Relaxed surfaces of Mg2Ti3O8 (P63mc)

Miller indices refer to the conventional cell with roughly a = 6.0 Å, c = 9.5 Å. A slab's termination, or an adsorbate's site, needn't be the most stable one. Unless it was free, the lattice is the bulk crystal's, which may come from another functional.

A (10-10) slab with NH3 added as an adsorbate (H3Mg8NO32Ti12), relaxed in r2SCAN with the first 37 atoms held:
56
Lattice="5.9154 0 0 0 9.3406 0 0 0 24.9458" pbc="T T F"
O 2.958 5.844 5.989
O 0 5.431 6.099
O 1.458 2.341 6.992
O 4.457 2.341 6.992
Ti 1.413 6.197 6.968
Ti 4.503 6.197 6.968
O 0 7.383 7.607
Mg 2.958 3.392 7.708
Ti 0 1.753 7.765
O 2.958 7.419 7.934
Mg 2.958 0.109 7.968
O 1.641 5.099 8.447
O 4.275 5.099 8.447
O 1.307 0.446 8.849
O 4.609 0.446 8.849
O 2.958 2.545 9.549
O 0 2.678 9.515
Mg 0 4.681 9.515
Mg 0 8.352 9.515
Ti 2.958 6.293 9.555
Ti 1.513 1.622 10.389
Ti 4.403 1.622 10.389
O 1.508 7.215 10.386
O 4.407 7.215 10.386
O 0 0.48 11.03
O 2.958 0.617 11.223
O 2.958 5.287 11.223
O 0 5.15 11.416
O 1.508 2.545 12.06
O 4.407 2.545 12.06
Ti 1.513 6.293 12.057
Ti 4.403 6.293 12.057
Mg 0 0.01 12.931
Ti 2.958 1.622 12.891
Mg 0 3.682 12.931
O 2.958 7.215 12.897
O 0 7.348 12.931
O 1.317 5.143 13.627
O 4.598 5.143 13.626
O 1.637 0.415 14.002
O 4.277 0.414 14.002
O 2.957 2.689 14.485
Mg 2.958 4.683 14.553
Ti 5.913 6.483 14.675
Mg 2.955 8.084 14.695
O 5.914 2.698 14.832
Ti 1.413 1.516 15.474
Ti 4.502 1.515 15.475
O 1.412 7.14 15.481
O 4.496 7.137 15.475
O 5.915 0.778 16.374
O 2.957 1.211 16.482
N 2.948 5.065 16.669
H 2.177 5.736 16.738
H 3.766 5.66 16.807
H 2.887 4.396 17.428

A (10-10) slab with NH3 added as an adsorbate (H3Mg8NO32Ti12), relaxed in r2SCAN with the first 37 atoms held:
56
Lattice="5.9154 0 0 0 9.3406 0 0 0 24.9458" pbc="T T F"
O 2.958 5.844 5.989
O 0 5.431 6.099
O 1.458 2.341 6.992
O 4.457 2.341 6.992
Ti 1.413 6.197 6.968
Ti 4.503 6.197 6.968
O 0 7.383 7.607
Mg 2.958 3.392 7.708
Ti 0 1.753 7.765
O 2.958 7.419 7.934
Mg 2.958 0.109 7.968
O 1.641 5.099 8.447
O 4.275 5.099 8.447
O 1.307 0.446 8.849
O 4.609 0.446 8.849
O 2.958 2.545 9.549
O 0 2.678 9.515
Mg 0 4.681 9.515
Mg 0 8.352 9.515
Ti 2.958 6.293 9.555
Ti 1.513 1.622 10.389
Ti 4.403 1.622 10.389
O 1.508 7.215 10.386
O 4.407 7.215 10.386
O 0 0.48 11.03
O 2.958 0.617 11.223
O 2.958 5.287 11.223
O 0 5.15 11.416
O 1.508 2.545 12.06
O 4.407 2.545 12.06
Ti 1.513 6.293 12.057
Ti 4.403 6.293 12.057
Mg 0 0.01 12.931
Ti 2.958 1.622 12.891
Mg 0 3.682 12.931
O 2.958 7.215 12.897
O 0 7.348 12.931
O 1.303 5.129 13.615
O 4.611 5.131 13.619
O 1.644 0.43 13.977
O 4.272 0.431 13.976
Mg 2.956 4.619 14.301
O 2.959 2.688 14.553
Mg 2.96 8.094 14.671
Ti 0.003 6.471 14.811
O 0 2.652 14.853
Ti 1.417 1.451 15.49
Ti 4.498 1.451 15.49
O 1.426 7.243 15.461
O 4.505 7.263 15.458
H 5.895 4.049 16.134
O 0 0.736 16.393
O 2.958 1.116 16.48
N 5.904 5.007 16.486
H 0.803 5.176 17.062
H 5.091 5.197 17.058
